Relaxed structures from a DFT study of the reaction C3H8(g) → CH(CH3)2* + H* (dissociative adsorption; CH(CH3)2 goes to the Al rest atom and H to the Al adatom) at an adatom and the nearest rest atom (bare Al and bare Al) on clean AlN(0001)-2×2 with Al adatoms

They can include metastable forms and reference structures, such as a clean host or a free molecule. Learned potentials proposed many of the starting structures, and made any amorphous part.

A slab (Al51B3C3F9H17N48), relaxed in r2SCAN+rVV10 with the first 45 atoms held:
131
Lattice="10.7519 0 0 -5.3759 9.3114 0 0 0 30" pbc="T T F"
F 3.006 1.156 6
F 8.248 2.026 6
F -0.502 3.026 6
F -2.37 4.259 6
F 2.872 5.129 6
F 4.874 6.13 6
F 3.006 7.363 6
F -2.504 8.233 6
F -0.502 9.234 6
B 3.584 0 6.457
B -1.792 3.104 6.457
B 3.584 6.208 6.457
H 8.96 0 6.987
H 0.896 1.552 6.987
H 6.272 1.552 6.987
H 3.584 3.104 6.987
H 0.896 4.656 6.987
H 6.272 4.656 6.987
H -1.792 6.208 6.987
H -4.48 7.76 6.987
H 0.896 7.76 6.987
N 3.584 0 7.997
N 8.96 0 7.997
N 0.896 1.552 7.997
N 6.272 1.552 7.997
N -1.792 3.104 7.997
N 3.584 3.104 7.997
N 0.896 4.656 7.997
N 6.272 4.656 7.997
N -1.792 6.208 7.997
N 3.584 6.208 7.997
N -4.48 7.76 7.997
N 0.896 7.76 7.997
Al 1.792 0 8.585
Al 7.168 0 8.585
Al -0.896 1.552 8.585
Al 4.48 1.552 8.585
Al 1.792 3.104 8.585
Al 7.168 3.104 8.585
Al -0.896 4.656 8.585
Al 4.48 4.656 8.585
Al -3.584 6.208 8.585
Al 1.792 6.208 8.585
Al -0.896 7.76 8.585
Al 4.48 7.76 8.585
N 1.783 0.003 10.472
N -0.887 1.544 10.47
N 4.484 1.559 10.472
N 1.791 3.1 10.463
N 7.157 3.107 10.47
N 4.488 4.65 10.472
N -0.892 4.663 10.47
N 1.783 6.212 10.47
N 7.165 6.205 10.463
N -0.887 7.754 10.47
N 4.484 7.766 10.472
N 1.79 9.308 10.465
Al 8.96 0.002 11.09
Al 0.896 1.55 11.108
Al 6.274 1.553 11.09
Al 3.585 3.107 11.091
Al 8.958 3.1 11.065
Al 0.9 4.657 11.085
Al 6.271 4.655 11.109
Al -1.793 6.213 11.085
Al 3.582 6.205 11.072
Al -4.478 7.761 11.091
Al 0.895 7.757 11.11
Al -1.793 9.309 11.072
N 8.955 3.096 12.942
N 8.955 0.005 12.963
N 0.897 1.553 13.006
N 6.279 1.55 12.964
N 3.58 3.11 12.965
N 0.908 4.654 12.954
N 6.273 4.657 13.008
N -1.8 6.218 12.955
N 3.58 6.202 12.955
N -4.473 7.758 12.966
N 0.896 7.759 13.011
N -1.795 9.305 12.956
Al -0.897 4.655 13.54
Al 7.176 0.014 13.599
Al 4.48 1.55 13.564
Al 9.837 1.556 13.59
Al 1.799 3.12 13.599
Al 7.181 3.089 13.593
Al 4.463 4.658 13.595
Al -3.574 6.222 13.601
Al 1.801 6.189 13.598
Al -0.916 7.758 13.597
Al 4.478 7.758 13.564
Al -3.574 9.298 13.595
N 4.48 1.551 15.398
N -0.896 4.659 15.358
N 4.479 7.759 15.398
N 7.174 0.01 15.5
N 9.839 1.555 15.491
N 1.797 3.117 15.5
N 7.181 3.091 15.494
N 4.467 4.657 15.499
N -3.574 6.219 15.504
N 1.796 6.189 15.503
N -0.913 7.754 15.503
N -3.577 9.301 15.499
Al 0.89 1.554 15.944
Al 6.276 4.652 15.943
Al 0.895 7.756 15.939
Al 3.599 0.023 16.163
Al 6.247 1.555 16.16
Al -1.764 3.147 16.166
Al 3.596 3.08 16.16
Al 0.841 4.649 16.168
Al -1.769 6.159 16.165
Al 3.596 6.233 16.164
Al 6.244 7.76 16.161
Al 3.6 9.292 16.16
Al 4.482 1.555 17.979
Al -0.905 4.638 18.013
Al 4.479 7.768 17.98
H 8.314 2.428 19.721
H -0.327 3.875 19.974
H -0.24 1.364 20.178
H -1.883 4.758 20.3
C -1.22 3.947 20.629
C 8.814 2.605 20.679
H 9.232 0.508 21.039
C 9.767 1.457 20.974
H 8.027 2.654 21.438
H -0.811 4.249 21.597
H -0.453 1.609 21.917

A slab (Al51B3C3F9H17N48), relaxed in r2SCAN+rVV10 with the first 45 atoms held:
131
Lattice="10.7519 0 0 -5.3759 9.3114 0 0 0 30" pbc="T T F"
F 3.006 1.156 6
F 8.248 2.026 6
F -0.502 3.026 6
F -2.37 4.259 6
F 2.872 5.129 6
F 4.874 6.13 6
F 3.006 7.363 6
F -2.504 8.233 6
F -0.502 9.234 6
B 3.584 0 6.457
B -1.792 3.104 6.457
B 3.584 6.208 6.457
H 8.96 0 6.987
H 0.896 1.552 6.987
H 6.272 1.552 6.987
H 3.584 3.104 6.987
H 0.896 4.656 6.987
H 6.272 4.656 6.987
H -1.792 6.208 6.987
H -4.48 7.76 6.987
H 0.896 7.76 6.987
N 3.584 0 7.997
N 8.96 0 7.997
N 0.896 1.552 7.997
N 6.272 1.552 7.997
N -1.792 3.104 7.997
N 3.584 3.104 7.997
N 0.896 4.656 7.997
N 6.272 4.656 7.997
N -1.792 6.208 7.997
N 3.584 6.208 7.997
N -4.48 7.76 7.997
N 0.896 7.76 7.997
Al 1.792 0 8.585
Al 7.168 0 8.585
Al -0.896 1.552 8.585
Al 4.48 1.552 8.585
Al 1.792 3.104 8.585
Al 7.168 3.104 8.585
Al -0.896 4.656 8.585
Al 4.48 4.656 8.585
Al -3.584 6.208 8.585
Al 1.792 6.208 8.585
Al -0.896 7.76 8.585
Al 4.48 7.76 8.585
N 1.781 0.003 10.47
N -0.889 1.545 10.472
N 4.484 1.559 10.47
N 1.789 3.101 10.463
N 7.159 3.108 10.47
N -0.893 4.663 10.472
N 4.489 4.651 10.47
N 1.782 6.211 10.472
N 7.166 6.205 10.465
N -0.887 7.752 10.47
N 4.484 7.767 10.472
N 1.791 9.307 10.464
Al 8.96 0.003 11.091
Al 0.895 1.55 11.108
Al 6.276 1.554 11.086
Al 3.584 3.108 11.084
Al 8.959 3.102 11.071
Al 0.898 4.658 11.089
Al 6.271 4.654 11.109
Al -1.791 6.211 11.091
Al 3.583 6.206 11.07
Al -4.478 7.761 11.09
Al 0.895 7.758 11.11
Al -1.794 9.307 11.066
N -1.798 9.302 12.944
N 8.954 0.006 12.966
N 0.897 1.552 13.006
N 6.284 1.551 12.956
N 3.578 3.112 12.954
N 8.957 3.098 12.955
N 0.903 4.655 12.963
N 6.273 4.656 13.008
N -1.797 6.214 12.965
N 3.58 6.202 12.953
N -4.473 7.758 12.964
N 0.896 7.762 13.011
Al 4.48 1.549 13.542
Al 7.175 0.017 13.602
Al 9.839 1.553 13.595
Al 1.802 3.118 13.596
Al 7.178 3.087 13.595
Al -0.897 4.654 13.563
Al 4.46 4.655 13.593
Al -3.576 6.222 13.6
Al 1.802 6.193 13.593
Al -0.916 7.764 13.597
Al 4.479 7.757 13.563
Al -3.572 9.297 13.593
N 4.483 1.548 15.361
N -0.896 4.656 15.396
N 4.479 7.758 15.397
N 7.171 0.016 15.507
N 9.843 1.551 15.498
N 1.802 3.115 15.494
N 7.174 3.088 15.5
N 4.463 4.652 15.494
N -3.578 6.217 15.503
N 1.799 6.196 15.496
N -0.914 7.765 15.502
N -3.574 9.299 15.496
Al 0.9 1.552 15.944
Al 6.267 4.652 15.942
Al 0.894 7.759 15.94
Al 3.604 0.048 16.167
Al 6.219 1.556 16.164
Al -1.777 3.128 16.163
Al 3.607 3.058 16.165
Al 0.87 4.652 16.159
Al -1.776 6.184 16.162
Al 3.599 6.228 16.16
Al 6.244 7.761 16.16
Al 3.597 9.286 16.163
Al 4.468 1.567 18.011
Al -0.889 4.654 17.979
Al 4.481 7.757 17.979
H 3.218 3.984 19.724
H 3.531 1.449 19.987
H 1.244 2.521 20.092
H 5.007 2.421 20.395
C 3.968 2.207 20.67
C 3.103 3.459 20.677
C 1.634 3.139 20.906
H 1.034 4.05 20.945
H 3.47 4.137 21.454
H 3.991 1.702 21.639
H 1.483 2.596 21.843

A slab (Al51B3C3F9H17N48), relaxed in r2SCAN+rVV10 with the first 45 atoms held:
131
Lattice="10.7519 0 0 -5.3759 9.3114 0 0 0 30" pbc="T T F"
F 3.006 1.156 6
F 8.248 2.026 6
F -0.502 3.026 6
F -2.37 4.259 6
F 2.872 5.129 6
F 4.874 6.13 6
F 3.006 7.363 6
F -2.504 8.233 6
F -0.502 9.234 6
B 3.584 0 6.457
B -1.792 3.104 6.457
B 3.584 6.208 6.457
H 8.96 0 6.987
H 0.896 1.552 6.987
H 6.272 1.552 6.987
H 3.584 3.104 6.987
H 0.896 4.656 6.987
H 6.272 4.656 6.987
H -1.792 6.208 6.987
H -4.48 7.76 6.987
H 0.896 7.76 6.987
N 3.584 0 7.997
N 8.96 0 7.997
N 0.896 1.552 7.997
N 6.272 1.552 7.997
N -1.792 3.104 7.997
N 3.584 3.104 7.997
N 0.896 4.656 7.997
N 6.272 4.656 7.997
N -1.792 6.208 7.997
N 3.584 6.208 7.997
N -4.48 7.76 7.997
N 0.896 7.76 7.997
Al 1.792 0 8.585
Al 7.168 0 8.585
Al -0.896 1.552 8.585
Al 4.48 1.552 8.585
Al 1.792 3.104 8.585
Al 7.168 3.104 8.585
Al -0.896 4.656 8.585
Al 4.48 4.656 8.585
Al -3.584 6.208 8.585
Al 1.792 6.208 8.585
Al -0.896 7.76 8.585
Al 4.48 7.76 8.585
N 1.783 0.003 10.472
N -0.887 1.544 10.47
N 4.484 1.559 10.472
N 1.791 3.1 10.463
N 7.157 3.107 10.47
N 4.488 4.649 10.472
N -0.892 4.663 10.47
N 1.783 6.212 10.47
N 7.165 6.204 10.464
N -0.887 7.754 10.47
N 4.484 7.766 10.472
N 1.79 9.309 10.465
Al 8.96 0.002 11.09
Al 0.895 1.55 11.108
Al 6.274 1.554 11.091
Al 3.585 3.106 11.09
Al 8.958 3.1 11.066
Al 0.9 4.657 11.085
Al 6.272 4.654 11.11
Al -1.792 6.212 11.085
Al 3.583 6.205 11.07
Al -4.478 7.761 11.09
Al 0.895 7.758 11.109
Al -1.793 9.309 11.071
N 8.955 3.094 12.945
N 8.955 0.005 12.964
N 0.897 1.552 13.007
N 6.28 1.551 12.966
N 3.58 3.109 12.963
N 0.906 4.654 12.955
N 6.274 4.656 13.01
N -1.798 6.216 12.955
N 3.581 6.201 12.953
N -4.472 7.757 12.965
N 0.896 7.76 13.008
N -1.795 9.306 12.954
Al -0.897 4.654 13.543
Al 7.176 0.014 13.6
Al 4.479 1.55 13.564
Al 9.837 1.554 13.593
Al 1.8 3.12 13.598
Al 7.182 3.088 13.597
Al 4.462 4.657 13.594
Al -3.572 6.222 13.601
Al 1.802 6.19 13.594
Al -0.915 7.759 13.595
Al 4.479 7.757 13.563
Al -3.574 9.296 13.594
N 4.479 1.551 15.398
N -0.9 4.655 15.364
N 4.479 7.757 15.396
N 7.174 0.011 15.502
N 9.84 1.554 15.496
N 1.797 3.118 15.496
N 7.181 3.091 15.502
N 4.467 4.655 15.496
N -3.572 6.218 15.504
N 1.798 6.191 15.495
N -0.912 7.756 15.498
N -3.577 9.299 15.497
Al 0.895 1.554 15.94
Al 6.273 4.654 15.939
Al 0.895 7.754 15.941
Al 3.598 0.022 16.162
Al 6.243 1.554 16.164
Al -1.762 3.144 16.166
Al 3.595 3.079 16.161
Al 0.847 4.654 16.167
Al -1.764 6.164 16.164
Al 3.596 6.231 16.162
Al 6.243 7.757 16.161
Al 3.6 9.288 16.161
Al 4.476 1.552 17.98
Al -0.886 4.652 18.008
Al 4.479 7.76 17.979
H 1.193 3.058 19.732
H 2.197 5.32 19.977
H -0.311 5.128 20.052
H -1.089 3.569 20.534
C 1.097 3.597 20.68
C -0.27 4.262 20.749
H 3.205 4.115 20.772
C 2.23 4.605 20.804
H 1.163 2.845 21.473
H -0.468 4.716 21.724
H 2.163 5.165 21.741

A slab (Al51B3C3F9H17N48), relaxed in r2SCAN+rVV10 with the first 45 atoms held:
131
Lattice="10.7519 0 0 -5.3759 9.3114 0 0 0 30" pbc="T T F"
F 3.006 1.156 6
F 8.248 2.026 6
F -0.502 3.026 6
F -2.37 4.259 6
F 2.872 5.129 6
F 4.874 6.13 6
F 3.006 7.363 6
F -2.504 8.233 6
F -0.502 9.234 6
B 3.584 0 6.457
B -1.792 3.104 6.457
B 3.584 6.208 6.457
H 8.96 0 6.987
H 0.896 1.552 6.987
H 6.272 1.552 6.987
H 3.584 3.104 6.987
H 0.896 4.656 6.987
H 6.272 4.656 6.987
H -1.792 6.208 6.987
H -4.48 7.76 6.987
H 0.896 7.76 6.987
N 3.584 0 7.997
N 8.96 0 7.997
N 0.896 1.552 7.997
N 6.272 1.552 7.997
N -1.792 3.104 7.997
N 3.584 3.104 7.997
N 0.896 4.656 7.997
N 6.272 4.656 7.997
N -1.792 6.208 7.997
N 3.584 6.208 7.997
N -4.48 7.76 7.997
N 0.896 7.76 7.997
Al 1.792 0 8.585
Al 7.168 0 8.585
Al -0.896 1.552 8.585
Al 4.48 1.552 8.585
Al 1.792 3.104 8.585
Al 7.168 3.104 8.585
Al -0.896 4.656 8.585
Al 4.48 4.656 8.585
Al -3.584 6.208 8.585
Al 1.792 6.208 8.585
Al -0.896 7.76 8.585
Al 4.48 7.76 8.585
N 1.783 0.003 10.463
N 7.165 -0.001 10.476
N -0.891 1.545 10.465
N 4.489 1.558 10.479
N 1.79 3.101 10.457
N 7.158 3.104 10.483
N 4.488 4.649 10.468
N -0.895 4.663 10.469
N 1.784 6.21 10.469
N 7.167 6.205 10.463
N -0.888 7.753 10.468
N 4.482 7.766 10.469
Al 8.968 0.004 11.092
Al 0.893 1.55 11.102
Al 6.274 1.553 11.107
Al -1.786 3.1 11.072
Al 3.58 3.109 11.087
Al 0.897 4.654 11.084
Al 6.268 4.66 11.105
Al -1.79 6.213 11.09
Al 3.584 6.203 11.071
Al -4.479 7.764 11.085
Al 0.892 7.752 11.105
Al -1.798 9.306 11.068
N 0.899 4.651 12.948
N -1.805 9.304 12.945
N 8.968 0.005 12.969
N 0.888 1.552 12.978
N 6.286 1.551 13.019
N -1.783 3.098 12.958
N 3.57 3.111 12.956
N 6.272 4.667 13.006
N -1.793 6.224 12.962
N 3.585 6.191 12.952
N 0.895 7.75 13.005
N -4.477 7.762 12.95
Al 4.432 1.549 13.545
Al 1.783 -0.001 13.603
Al -0.89 1.553 13.633
Al 1.78 3.104 13.605
Al 7.204 3.131 13.562
Al 4.456 4.644 13.612
Al -0.89 4.665 13.564
Al -3.572 6.243 13.588
Al 1.805 6.172 13.581
Al 4.486 7.747 13.566
Al -0.92 7.774 13.611
Al 1.826 9.283 13.568
N 4.472 1.55 15.4
N -0.91 4.672 15.392
N 4.467 7.742 15.394
N 9.84 1.552 15.53
N 1.778 3.106 15.464
N 7.17 3.116 15.505
N 4.477 4.623 15.52
N -3.571 6.249 15.48
N 1.807 6.165 15.474
N -0.899 7.79 15.519
N -3.594 9.309 15.466
N 1.793 9.297 15.508
Al 6.241 1.552 15.693
Al 6.278 4.71 15.934
Al 0.903 7.702 15.933
Al 0.912 1.553 16.135
Al 0.866 4.624 16.145
Al 6.244 7.791 16.147
Al 3.554 0.052 16.25
Al -1.751 3.138 16.188
Al 3.551 3.051 16.244
Al -1.78 6.211 16.173
Al 3.594 6.202 16.172
Al 3.623 9.278 16.187
H 1.192 1.548 17.785
Al -0.894 4.705 17.984
Al 4.473 7.71 17.983
Al 2.949 1.562 18.329
C 2.786 1.688 20.298
H 0.769 2.538 20.328
H 2.056 3.743 20.329
H 4.559 2.928 20.571
H 2.435 0.716 20.668
H 4.89 1.198 20.688
C 1.77 2.757 20.711
C 4.155 1.973 20.924
H 1.697 2.839 21.803
H 4.09 2.038 22.017

A slab (Al51B3C3F9H17N48), relaxed in r2SCAN+rVV10 with the first 45 atoms held:
131
Lattice="10.7519 0 0 -5.3759 9.3114 0 0 0 30" pbc="T T F"
F 3.006 1.156 6
F 8.248 2.026 6
F -0.502 3.026 6
F -2.37 4.259 6
F 2.872 5.129 6
F 4.874 6.13 6
F 3.006 7.363 6
F -2.504 8.233 6
F -0.502 9.234 6
B 3.584 0 6.457
B -1.792 3.104 6.457
B 3.584 6.208 6.457
H 8.96 0 6.987
H 0.896 1.552 6.987
H 6.272 1.552 6.987
H 3.584 3.104 6.987
H 0.896 4.656 6.987
H 6.272 4.656 6.987
H -1.792 6.208 6.987
H -4.48 7.76 6.987
H 0.896 7.76 6.987
N 3.584 0 7.997
N 8.96 0 7.997
N 0.896 1.552 7.997
N 6.272 1.552 7.997
N -1.792 3.104 7.997
N 3.584 3.104 7.997
N 0.896 4.656 7.997
N 6.272 4.656 7.997
N -1.792 6.208 7.997
N 3.584 6.208 7.997
N -4.48 7.76 7.997
N 0.896 7.76 7.997
Al 1.792 0 8.585
Al 7.168 0 8.585
Al -0.896 1.552 8.585
Al 4.48 1.552 8.585
Al 1.792 3.104 8.585
Al 7.168 3.104 8.585
Al -0.896 4.656 8.585
Al 4.48 4.656 8.585
Al -3.584 6.208 8.585
Al 1.792 6.208 8.585
Al -0.896 7.76 8.585
Al 4.48 7.76 8.585
N 1.783 0.003 10.463
N 7.165 -0.001 10.477
N -0.891 1.546 10.465
N 4.489 1.559 10.48
N 1.791 3.101 10.457
N 7.158 3.104 10.484
N 4.488 4.648 10.468
N -0.894 4.663 10.469
N 1.783 6.21 10.469
N 7.167 6.205 10.463
N -0.887 7.753 10.468
N 4.481 7.766 10.469
Al 8.968 0.004 11.092
Al 0.893 1.551 11.102
Al 6.274 1.553 11.108
Al -1.786 3.1 11.073
Al 3.58 3.109 11.088
Al 0.897 4.654 11.085
Al 6.268 4.66 11.105
Al -1.79 6.212 11.09
Al 3.584 6.203 11.071
Al -4.479 7.764 11.084
Al 0.892 7.752 11.105
Al -1.798 9.307 11.067
N -4.477 7.761 12.948
N -1.804 9.304 12.945
N 8.967 0.005 12.968
N 0.888 1.554 12.978
N 6.286 1.55 13.02
N -1.783 3.099 12.958
N 3.57 3.111 12.957
N 0.899 4.65 12.95
N 6.271 4.667 13.005
N -1.793 6.224 12.962
N 3.584 6.191 12.951
N 0.896 7.75 13.006
Al 4.432 1.55 13.547
Al -0.891 1.553 13.633
Al 1.782 3.104 13.609
Al 7.203 3.131 13.562
Al 4.456 4.644 13.613
Al -0.89 4.664 13.566
Al -3.573 6.243 13.587
Al 1.806 6.172 13.583
Al 4.485 7.747 13.564
Al -0.92 7.774 13.611
Al -3.594 9.31 13.599
Al 1.826 9.283 13.568
N 4.472 1.551 15.402
N -0.909 4.672 15.395
N 4.466 7.741 15.391
N 9.839 1.552 15.53
N 1.781 3.106 15.469
N 7.169 3.117 15.505
N 4.477 4.625 15.521
N -3.57 6.25 15.478
N 1.807 6.165 15.477
N -0.899 7.791 15.518
N -3.597 9.308 15.459
N 1.794 9.298 15.51
Al 6.242 1.552 15.694
Al 6.279 4.712 15.934
Al 0.902 7.703 15.932
Al 0.912 1.549 16.133
Al 0.868 4.625 16.148
Al 6.243 7.792 16.146
Al 3.549 0.051 16.246
Al -1.754 3.137 16.187
Al -1.781 6.213 16.172
Al 3.596 6.205 16.174
Al 3.626 9.276 16.19
Al 3.554 3.05 16.251
H 1.183 1.554 17.781
Al -0.901 4.707 17.984
Al 4.484 7.71 17.986
Al 2.937 1.542 18.328
H 0.71 0.583 20.27
C 2.736 1.411 20.293
H -3.393 8.676 20.303
H 4.486 0.147 20.602
C 1.698 0.353 20.679
H 4.837 1.872 20.731
H 2.389 2.386 20.659
C 4.087 1.106 20.949
H 1.597 0.27 21.769
H 3.997 1.039 22.04

A slab (Al51B3C3F9H17N48), relaxed in r2SCAN+rVV10 with the first 45 atoms held:
131
Lattice="10.7519 0 0 -5.3759 9.3114 0 0 0 30" pbc="T T F"
F 3.006 1.156 6
F 8.248 2.026 6
F -0.502 3.026 6
F -2.37 4.259 6
F 2.872 5.129 6
F 4.874 6.13 6
F 3.006 7.363 6
F -2.504 8.233 6
F -0.502 9.234 6
B 3.584 0 6.457
B -1.792 3.104 6.457
B 3.584 6.208 6.457
H 8.96 0 6.987
H 0.896 1.552 6.987
H 6.272 1.552 6.987
H 3.584 3.104 6.987
H 0.896 4.656 6.987
H 6.272 4.656 6.987
H -1.792 6.208 6.987
H -4.48 7.76 6.987
H 0.896 7.76 6.987
N 3.584 0 7.997
N 8.96 0 7.997
N 0.896 1.552 7.997
N 6.272 1.552 7.997
N -1.792 3.104 7.997
N 3.584 3.104 7.997
N 0.896 4.656 7.997
N 6.272 4.656 7.997
N -1.792 6.208 7.997
N 3.584 6.208 7.997
N -4.48 7.76 7.997
N 0.896 7.76 7.997
Al 1.792 0 8.585
Al 7.168 0 8.585
Al -0.896 1.552 8.585
Al 4.48 1.552 8.585
Al 1.792 3.104 8.585
Al 7.168 3.104 8.585
Al -0.896 4.656 8.585
Al 4.48 4.656 8.585
Al -3.584 6.208 8.585
Al 1.792 6.208 8.585
Al -0.896 7.76 8.585
Al 4.48 7.76 8.585
N 1.783 0.003 10.463
N 7.165 -0.001 10.476
N -0.891 1.545 10.465
N 4.489 1.559 10.479
N 1.791 3.101 10.457
N 7.158 3.104 10.484
N 4.488 4.649 10.468
N -0.894 4.663 10.469
N 1.783 6.21 10.469
N 7.167 6.205 10.462
N -0.888 7.754 10.468
N 4.481 7.766 10.469
Al 8.968 0.004 11.092
Al 0.893 1.551 11.102
Al 6.274 1.553 11.108
Al -1.786 3.1 11.073
Al 3.58 3.109 11.087
Al 0.897 4.654 11.085
Al 6.268 4.66 11.105
Al -1.79 6.213 11.09
Al 3.584 6.203 11.07
Al -4.479 7.764 11.084
Al 0.892 7.752 11.105
Al -1.798 9.307 11.068
N 0.899 4.65 12.95
N -4.477 7.762 12.948
N -1.804 9.305 12.946
N 8.968 0.005 12.968
N 0.888 1.553 12.978
N 6.285 1.551 13.021
N -1.783 3.099 12.958
N 3.57 3.111 12.956
N 6.272 4.667 13.005
N -1.793 6.224 12.962
N 3.585 6.191 12.951
N 0.896 7.75 13.006
Al 4.431 1.551 13.548
Al -0.89 1.554 13.633
Al 1.781 3.104 13.608
Al 7.204 3.132 13.563
Al 4.456 4.644 13.611
Al -0.89 4.665 13.565
Al -3.573 6.243 13.587
Al 1.806 6.172 13.582
Al 4.485 7.747 13.564
Al -0.92 7.774 13.612
Al -3.594 9.31 13.6
Al 1.826 9.283 13.568
N 4.471 1.551 15.403
N -0.909 4.672 15.393
N 4.466 7.741 15.392
N 9.84 1.552 15.529
N 1.781 3.106 15.468
N 7.17 3.118 15.505
N 4.477 4.625 15.518
N -3.569 6.25 15.478
N 1.806 6.165 15.475
N -0.899 7.792 15.52
N -3.597 9.308 15.461
N 1.793 9.298 15.509
Al 6.242 1.553 15.693
Al 6.279 4.712 15.933
Al 0.902 7.703 15.932
Al 0.912 1.551 16.133
Al 0.868 4.624 16.147
Al 6.243 7.791 16.145
Al 3.55 0.05 16.246
Al -1.752 3.138 16.188
Al -1.781 6.212 16.172
Al 3.595 6.204 16.173
Al 3.626 9.277 16.188
Al 3.553 3.053 16.251
H 1.187 1.551 17.781
Al -0.896 4.706 17.984
Al 4.481 7.71 17.983
Al 2.943 1.539 18.331
H 0.781 0.363 20.223
C 2.616 1.528 20.285
H 0.98 2.962 20.272
H -3.15 8.682 20.399
H 2.555 3.71 20.519
C 1.769 0.318 20.694
H 3.595 1.443 20.779
C 1.955 2.828 20.755
H 1.608 0.291 21.779
H 1.779 2.818 21.838
